Relaxed structures: amorphous Sn43Zn35Mg22 oxide

A learned potential made each cell by melting and quenching, and DFT then relaxed it at 0 K.

A cell of the glass, with its volume free (Mg9O60Sn18Zn15), relaxed in r2SCAN+rVV10:
102
Lattice="10.7004 0 0 0 10.7004 0 0 0 10.7004" pbc="T T T"
O 10.345 2.105 0.086
O 4.202 5.721 0.101
Sn 5.935 4.43 0.242
Mg 4.237 1.907 0.291
Zn 2.624 4.474 0.25
Sn 9.698 3.927 0.357
Sn 1.406 1.203 0.54
Zn 1.055 6.91 0.478
O 7.573 8.344 0.613
O 5.692 0.433 0.794
O 7.691 3.361 0.836
Zn 9.424 9.471 0.791
O 0.859 4.986 1.029
Mg 4.04 9.793 1.057
Zn 7.448 1.45 1.211
O 9.074 5.702 1.237
O 4.836 3.387 1.558
O 2.781 1.984 1.827
Zn 4.206 6.678 1.755
O 6.198 5.643 2.095
Zn 6.712 7.604 2.139
O 4.855 8.392 2.073
O 1.068 7.391 2.408
O 0.553 0.723 2.557
O 9.754 3.616 2.615
Mg 7.85 4.551 2.582
O 9.572 9.086 2.727
O 2.685 9.943 2.738
Sn 10.44 5.665 2.783
O 8.207 0.955 3.082
O 3.377 5.576 3.081
Sn 0.791 9.363 3.152
Sn 4.905 4.309 3.356
Sn 2.549 1.187 3.559
O 6.678 3.316 3.654
O 6.907 8.696 3.777
Zn 4.971 9.336 3.843
Sn 9.897 1.984 3.862
O 8.7 5.888 3.883
Zn 6.514 1.447 4.107
Mg 2.374 6.917 4.098
O 4.714 0.625 4.19
Sn 8.486 9.884 4.305
O 1.081 2.554 4.388
O 3.593 3.049 4.441
O 0.784 5.628 4.473
O 10.202 0.189 4.899
Zn 7.563 7.058 4.87
O 3.924 8.094 4.902
O 1.227 8.451 4.887
O 5.663 5.334 4.991
O 9.007 2.906 5.448
Sn 1.897 4.042 5.401
O 2.42 0.48 5.498
Mg 7.166 3.919 5.461
O 7.264 0.228 5.572
Zn 10.511 7.218 5.586
O 8.965 8.363 5.579
O 2.843 5.736 5.937
Sn 4.1 1.609 6.012
Sn 4.693 6.691 6.154
Zn 2.668 9.107 6.158
O 5.912 2.545 6.295
O 6.541 7.418 6.499
Mg 0.535 0.351 6.682
O 0.633 4.54 6.926
O 8.076 4.827 6.903
O 3.011 3.009 6.975
Sn 6.79 1.037 7.363
Sn 9.533 3.475 7.408
Zn 8.462 8.954 7.396
O 4.756 0.505 7.541
O 0.351 7.439 7.453
O 3.437 7.625 7.505
O 0.177 1.967 7.803
Sn 1.83 6.23 7.774
O 1.945 9.956 7.813
O 5.145 5.675 7.943
Sn 7.136 6.126 8.014
O 9.961 10.071 7.966
O 8.235 2.055 8.241
Zn 4.293 3.926 8.262
O 7.057 10.03 8.336
Zn 1.61 3.042 8.481
O 8.353 7.507 8.601
Zn 3.635 10.18 8.814
O 2.573 4.849 8.896
Sn 0.589 8.918 8.984
O 9.778 4.51 9.174
Mg 9.602 0.908 9.281
Mg 4.09 7.129 9.376
O 5.271 3.045 9.62
O 2.053 7.507 9.647
O 4.819 8.898 9.907
O 7.077 5.681 9.958
O 2.373 2.69 10.197
Sn 6.627 9.76 10.27
Mg 8.606 6.9 10.422
O 3.082 0.219 10.535
O 10.261 7.938 10.473
O 0.37 10.363 10.459
O 8.301 0.178 10.682

A cell of the glass, with its volume free (Mg9O59Sn18Zn14), relaxed in r2SCAN+rVV10:
100
Lattice="10.6544 0 0 0 10.6544 0 0 0 10.6544" pbc="T T T"
Sn 1.011 4.312 0.158
Zn 5.738 1.285 0.307
Sn 7.907 5.662 0.254
O 5.974 6.683 0.35
O 2.032 0.17 0.594
O 9.685 0.087 0.722
O 0.217 2.489 0.717
O 7.565 9.251 0.67
O 2.803 3.793 0.811
O 3.591 8.493 0.925
Sn 5.626 8.606 0.89
O 0.759 8.225 1.165
Sn 9.505 8.89 1.492
O 8.933 6.936 1.577
O 4.534 0.431 1.665
O 5.477 3.056 1.702
Zn 2.394 7.065 1.71
Zn 9.363 3.155 1.753
O 8.057 4.526 1.987
O 0.334 4.646 2.131
Sn 2.923 9.944 2.256
Zn 0.918 1.592 2.406
Zn 2.442 4.09 2.723
O 5.73 8.749 2.893
Sn 4.672 1.873 3.105
Mg 6.392 4.314 3.21
O 2.539 5.847 3.181
Sn 9.792 5.836 3.151
O 9.177 9.462 3.349
O 1.348 10.618 3.333
O 9.819 2.108 3.363
O 2.621 2.351 3.385
O 2.764 8.355 3.456
Zn 8.54 0.567 3.622
O 6.558 0.893 3.721
Zn 6.551 7.331 3.875
O 5.299 5.907 3.973
O 10.64 7.354 4.143
O 3.959 0.274 4.223
O 8.115 6.308 4.204
Mg 1.161 8.958 4.491
O 5.228 3.218 4.559
Sn 3.564 6.76 4.609
Sn 5.624 9.887 4.667
O 7.813 3.684 4.782
Mg 9.025 8.211 4.94
O 10.317 4.777 4.989
Mg 2.395 1.209 5.083
O 7.195 8.768 5.248
Sn 9.708 2.863 5.299
Zn 6.767 2.015 5.488
O 4.484 8.39 5.598
O 8.644 1.193 5.652
O 1.998 7.519 5.867
Sn 7.996 5.282 6.013
Zn 0.38 6.459 6.012
O 1.863 10.15 6.097
O 0.671 1.951 6.159
O 3.278 5.378 6.182
O 6.055 0.21 6.429
Sn 4.707 4.035 6.398
O 9.873 9.391 6.41
Zn 7.992 10.222 6.531
O 3.447 2.402 6.556
O 9.113 6.822 6.572
O 6.178 5.521 6.807
Sn 3.065 8.719 7.059
Sn 0.31 0.191 7.212
O 6.149 2.844 7.236
O 8.909 3.879 7.283
Zn 4.861 1.407 7.631
Zn 2.019 2.596 7.783
O 4.006 10.3 7.836
O 0.721 6.524 8.096
Zn 8.811 7.882 8.129
Mg 5.695 9.327 8.127
Mg 2.511 5.539 8.225
Zn 10.174 4.927 8.306
O 4.62 7.628 8.262
O 7.593 9.447 8.294
O 9.715 0.788 8.667
O 1.648 0.905 8.674
Mg 7.497 3.033 8.669
O 4.229 4.705 8.687
O 1.282 4.004 8.768
Sn 5.745 6.045 8.839
O 2.094 8.93 8.88
O 7.715 6.542 9.036
O 4.303 1.783 9.598
O 9.75 8.588 9.691
Sn 3.285 10.626 9.713
Sn 0.854 7.696 9.826
Sn 8.354 10.469 9.843
O 6.605 4.356 9.893
O 7.343 1.518 9.953
O 5.27 9.909 10.038
O 9.73 4.923 10.217
Mg 0.424 0.923 10.26
Mg 4.496 3.641 10.494
O 1.943 6.162 10.497

A cell of the glass, with its volume free (Mg9O57Sn17Zn14), relaxed in r2SCAN+rVV10:
97
Lattice="10.416 0 0 0 10.416 0 0 0 10.416" pbc="T T T"
O 9.397 4.054 0.038
O 3.579 10.316 0.042
O 2.778 7.578 0.123
O 6.651 10.243 0.256
Sn 7.434 4.482 0.471
Zn 8.662 0.015 0.628
Sn 1.618 0.54 0.606
Mg 0.859 8.001 0.664
O 2.328 4.858 0.833
Zn 0.079 5.324 0.959
O 5.674 7.706 0.991
O 8.357 8.554 1.063
O 5.406 4.714 1.197
Mg 9.814 2.586 1.27
Sn 3.704 3.484 1.341
O 10.189 0.716 1.546
Mg 3.753 8.532 1.529
O 7.888 2.898 1.736
O 5.143 2.013 1.776
O 2.391 1.957 1.928
O 1.811 9.39 1.898
O 7.872 5.701 2.049
Zn 6.599 9.4 2.125
O 0.388 6.771 2.168
Sn 5.796 6.314 2.498
O 0.124 3.845 2.641
Zn 8.894 7.454 2.61
Mg 2.09 5.866 2.76
O 4.73 9.687 2.797
O 3.826 6.895 2.91
Zn 3.996 0.955 3.213
Sn 6.812 2.521 3.306
O 2.958 4.062 3.276
Zn 0.767 10.139 3.366
O 7.336 0.553 3.457
Zn 9.049 4.818 3.53
O 6.762 7.785 3.504
Sn 1.363 2.738 3.763
O 9.634 8.946 3.818
O 6.038 4.85 3.906
O 2.401 1.127 4.33
O 10.204 1.271 4.405
O 5.144 2.449 4.433
Zn 5.565 9.154 4.471
O 8.172 3.405 4.63
Zn 4.327 4.361 4.589
O 8.999 6.482 4.578
Zn 3.208 7.712 4.622
O 1.678 6.381 4.719
Sn 8.595 10.321 4.962
O 1.77 9.022 5.052
Sn 0.123 7.656 5.261
Zn 7.362 7.332 5.395
O 4.599 0.112 5.531
O 0.893 3.688 5.494
Zn 7.099 4.558 5.74
O 4.671 7.889 5.825
O 7.081 9.228 5.793
Mg 9.664 2.6 5.898
Sn 2.377 0.256 6.174
O 3.761 5.05 6.24
O 8.251 1.241 6.408
Sn 5.055 1.82 6.358
O 9.794 9.222 6.36
Sn 1.734 5.277 6.482
O 6.677 6.101 6.714
O 3.2 2.179 6.783
O 0.09 6.421 6.899
O 6.185 3.3 7.067
Mg 5.331 9.465 7.124
O 0.825 0.958 7.324
Sn 4.777 6.567 7.331
O 9.029 3.481 7.603
O 3.388 9.937 7.668
O 2.702 6.982 7.754
O 5.864 0.887 8.13
Sn 7.672 2.085 8.122
Sn 9.966 9.975 8.2
O 1.713 4.298 8.296
Mg 2.329 2.344 8.481
Mg 9.344 6.54 8.523
O 5.536 8.129 8.529
Zn 5.202 3.847 8.734
O 8.668 8.437 8.718
Zn 10.398 3.458 8.912
O 4.441 5.49 9.025
Mg 2.896 8.822 9.058
O 8.877 0.9 9.235
Sn 2.444 5.903 9.505
O 7.623 6.045 9.595
O 0.929 9.49 9.618
O 6.681 2.931 9.712
O 3.936 2.656 9.779
O 0.457 6.439 9.77
Sn 7.029 7.991 9.912
O 1.06 2.146 9.951
Sn 5.202 1.085 10.224

A cell of the glass, with its volume free (Mg9O60Sn18Zn15), relaxed in r2SCAN+rVV10:
102
Lattice="10.7897 0 0 0 10.7897 0 0 0 10.7897" pbc="T T T"
O 10.483 3.032 0.002
O 6.347 5.655 0.047
Sn 2.647 0.425 0.087
Sn 6.25 1.698 0.506
Mg 0.51 9.211 0.45
Mg 1.44 3.616 0.723
Sn 10.459 6.452 0.673
O 3.415 3.622 0.834
Zn 3.096 7.943 0.78
O 7.625 8.407 0.821
O 8.175 2.214 0.867
O 4.413 0.908 0.997
O 8.729 5.427 1.136
Sn 4.819 4.956 1.192
Mg 5.876 9.347 1.223
O 2.287 9.618 1.184
O 10.007 10.612 1.456
O 1.884 1.732 1.603
Mg 7.319 6.636 1.561
O 0.351 4.835 1.81
O 3.439 6.315 1.819
O 5.694 3.006 1.994
Sn 9.332 3.737 2.042
O 10.501 8.042 1.979
Sn 8.727 9.192 2.324
Sn 3.694 2.17 2.505
O 6.999 10.442 2.471
O 5.795 5.866 2.677
Zn 0.626 0.7 2.86
O 5.039 8.618 2.915
O 10.134 2.218 3.144
O 8.018 7.465 3.295
O 8.026 4.047 3.592
Sn 4.131 6.958 3.614
O 4.153 0.608 3.653
Zn 0.92 8.251 3.719
O 1.415 10.095 3.882
Mg 6.354 2.972 3.993
O 4.194 3.535 3.971
Zn 7.064 5.815 4.082
O 9.26 9.766 4.144
Sn 5.786 10.157 4.115
O 1.898 1.896 4.518
O 2.412 7.166 4.508
Mg 8.69 0.802 4.71
O 6.678 1.085 4.755
Zn 0.222 2.955 4.838
O 10.586 7.246 4.911
Sn 2.759 0.071 5.156
Sn 8.8 7.964 5.163
O 5.152 6.379 5.265
O 6.9 8.885 5.469
O 4.299 9.555 5.456
Sn 3.067 3.25 5.63
O 1.437 4.322 5.555
O 9.359 2.435 5.744
Zn 8.517 4.167 5.725
O 7.952 6.083 5.706
Mg 1.081 6.219 5.885
O 6.529 3.42 5.981
Mg 5.27 8.063 6.211
O 3.788 1.541 6.357
O 8.865 0.024 6.529
Mg 5.766 1.608 6.466
Zn 5.634 4.988 6.562
O 1.774 10.307 6.84
O 10.044 5.007 7.052
O 9.013 8.074 7.24
Zn 7.588 9.615 7.24
O 3.916 4.167 7.295
Sn 9.155 1.57 7.615
Zn 8.536 6.184 7.618
O 6.093 0.126 7.655
O 1.473 7.188 7.678
Zn 2.586 8.786 7.676
O 0.23 2.196 8.015
O 4.444 8.01 7.96
Zn 1.627 0.837 8.199
O 6.651 5.669 8.167
Zn 10.554 7.75 8.416
O 8.584 3.22 8.677
Sn 10.546 4.052 8.765
O 6.802 8.502 8.826
Sn 5.198 9.842 9.034
Sn 3.666 3.614 9.232
Zn 2.125 6.254 9.246
O 3.244 10.066 9.249
O 8.8 0.393 9.296
O 2.886 1.834 9.389
Sn 5.55 6.894 9.352
Zn 7.139 4.216 9.46
O 1.69 4.335 9.47
O 10.024 5.827 9.55
O 5.616 3.015 9.826
O 3.993 5.593 9.754
Zn 8.26 9.25 9.921
O 0.758 0.223 10.082
O 9.956 8.402 10.094
O 6.373 10.658 10.506
O 4.846 8.285 10.671
Sn 9.827 1.169 10.78
O 1.444 7.227 10.758

A cell of the glass, with its volume free (Mg9O59Sn18Zn14), relaxed in r2SCAN+rVV10:
100
Lattice="10.7606 0 0 0 10.7606 0 0 0 10.7606" pbc="T T T"
Zn 0.326 9.252 0.022
Sn 4.274 3.337 0.228
O 8.284 3.847 0.213
O 6.218 6.487 0.161
Sn 3.461 0.298 0.267
O 1.21 7.461 0.499
O 8.901 6.319 0.634
O 4.988 1.512 0.801
O 0.157 2.096 0.752
O 7.102 8.954 0.9
O 7.81 1.391 1.1
O 3.987 9.377 1.339
Sn 7.218 5.238 1.513
Sn 0.022 6.012 1.528
O 10.182 9.944 1.503
O 5.624 4.016 1.588
Sn 9.21 2.749 1.699
O 2.914 3.907 1.707
Zn 8.269 10.315 1.682
O 4.053 6.71 1.939
Sn 5.546 8.078 1.888
O 2.516 0.918 1.957
Mg 2.523 7.941 1.951
Mg 6.244 2.2 2.217
Sn 1.475 2.604 2.179
O 10.548 4.187 2.363
O 6.852 6.761 2.822
O 7.839 3.83 2.891
O 1.65 6.197 2.932
O 10.091 7.321 2.936
Sn 3.414 5.302 3.238
O 9.572 1.718 3.344
O 1.875 9.129 3.26
Mg 3.382 10.392 3.259
Sn 10.673 9.345 3.384
O 6.5 0.99 3.637
O 5.076 9.07 3.647
O 8.61 9.527 3.65
Mg 8.296 7.513 3.982
O 1.598 2.987 4.072
Zn 8.315 0.565 4.284
O 4.313 3.943 4.379
Zn 8.588 4.012 4.65
Mg 0.315 6.527 4.556
O 0.399 0.165 4.715
O 3.823 0.881 4.683
Zn 0.104 2.03 4.731
O 4.169 6.56 4.892
O 9.138 5.919 5.028
Zn 3.093 2.583 5.227
O 10.746 8.382 5.325
Sn 5.668 0.95 5.401
Sn 5.214 8.288 5.446
Zn 5.3 5.074 5.592
O 1.501 5.505 5.672
O 7.036 7.452 5.716
O 7.73 1.43 5.943
O 9.954 3.195 5.98
O 7.049 4.411 6.038
Sn 0.688 9.94 6.389
O 5.858 9.979 6.363
Sn 8.05 6.021 6.735
Mg 3.029 6.335 6.666
O 3.805 8.243 6.944
O 5.043 1.924 7.034
O 2.301 3.023 6.963
Sn 0.748 4.276 7.039
O 2.321 0.057 7.174
O 10.017 0.154 7.433
Sn 9.038 1.918 7.404
O 4.914 5.753 7.482
Zn 6.223 3.296 7.555
O 9.863 5.597 7.693
O 1.039 8.643 7.905
Mg 3.278 1.657 7.996
O 1.701 5.897 8.181
Zn 0.006 7.155 8.224
Mg 6.081 10.476 8.289
O 7.993 3.274 8.353
Zn 5.157 7.532 8.37
O 10.603 3.096 8.517
Sn 2.848 9.364 8.488
O 7.565 6.077 8.71
Zn 8.886 9.965 8.699
O 7.747 0.697 8.808
O 6.664 8.655 8.814
O 4.295 10.701 9.115
Zn 9.139 4.578 9.346
Zn 5.694 5.271 9.293
O 5.706 3.31 9.525
O 3.532 7.759 9.538
O 9.551 8.406 9.518
O 2.832 2.196 9.98
Zn 1.022 2.966 10
Sn 2.32 6.199 10.041
Mg 7.301 2.228 10.066
O 3.858 5.05 10.089
O 1.88 10.146 10.12
Sn 7.758 7.627 10.196
O 0.786 4.956 10.628

A cell of the glass, with its volume free (Mg9O57Sn17Zn14), relaxed in r2SCAN+rVV10:
97
Lattice="10.5473 0 0 0 10.5473 0 0 0 10.5473" pbc="T T T"
O 3.157 2.253 0.343
Mg 7.183 8.914 0.284
Sn 2.129 0.426 0.447
Zn 3.131 4.238 0.391
Sn 4.953 1.384 0.46
O 9.257 3.261 0.494
O 0.765 9.329 0.628
Zn 7.512 4.219 0.815
Sn 10.491 4.906 0.818
Sn 4.703 6.975 0.788
O 8.834 0.679 1.301
O 8.865 8.267 1.338
O 1.108 6.422 1.388
O 6.112 2.68 1.459
O 3.879 10.535 1.506
O 6.157 5.556 1.756
O 6.102 8.179 1.762
O 8.859 5.471 1.928
O 1.07 0.807 2.115
Zn 9.995 2.093 2.114
Sn 9.964 9.76 2.117
Mg 7.569 6.932 2.327
O 3.434 4.404 2.399
O 3.625 7.52 2.416
O 0.274 3.755 2.677
Sn 5.37 4.182 2.934
Mg 4.801 9.242 2.861
Sn 1.829 6.94 3.137
Zn 7.011 1.707 3.186
O 0.789 8.684 3.297
Zn 2.103 3.483 3.427
O 7.574 3.539 3.479
O 6.275 0.022 3.602
Sn 9.239 4.656 3.796
O 9.918 0.26 3.854
O 5.177 2.587 4.079
Sn 1.49 10.447 4.067
O 0.054 6.185 4.22
O 3.408 9.847 4.248
O 7.873 6.399 4.316
O 2.143 1.753 4.433
Zn 4.034 1.148 4.588
O 5.211 5.212 4.749
O 2.637 6.82 4.99
O 5.561 8.408 4.994
Zn 9.394 7.442 5.22
O 9.902 3.472 5.295
O 2.088 4.202 5.309
Sn 6.329 6.66 5.606
Mg 3.617 8.396 5.619
Sn 6.476 10.193 5.577
Mg 9.573 10.425 5.719
O 7.873 1.104 5.764
Zn 5.92 3.052 5.818
Mg 1.144 2.577 5.908
O 8.296 8.943 5.852
O 1.02 9.752 5.919
Zn 0.857 5.668 6.074
Sn 3.569 5.209 6.209
O 5.088 1.055 6.251
Sn 8.9 2.514 6.819
O 7.423 3.888 6.834
O 10.412 1.223 6.851
O 9.867 6.507 6.868
O 4.767 6.671 6.962
O 4.643 3.795 7.169
O 7.29 6.603 7.402
O 3.244 9.016 7.4
O 2.204 1.921 7.465
O 2.16 5.694 7.58
O 6.207 9.581 7.587
Mg 4.087 1.968 7.738
Zn 7.873 8.433 7.747
Sn 1.549 10.487 7.78
O 10.025 3.779 8.025
Sn 8.843 5.398 8.151
Zn 2.303 7.348 8.458
O 0.799 8.678 8.49
O 8.148 1.832 8.635
Zn 6.601 3.347 8.629
Zn 6.844 0.517 8.665
Mg 5.683 6.002 8.692
Mg 1.095 2.92 8.85
Sn 4.592 9.131 8.944
O 5.422 2.004 9.131
O 3.227 0.146 9.248
O 8.562 9.142 9.35
O 7.306 4.909 9.452
O 0.696 1.047 9.579
O 5.939 7.7 9.67
O 9.795 6.235 9.798
O 3.351 7.971 10.044
Sn 10.175 8.181 10.034
Zn 9.359 1.487 10.091
O 4.444 5.371 10.149
O 5.923 10.296 10.236
O 1.359 4.142 10.269
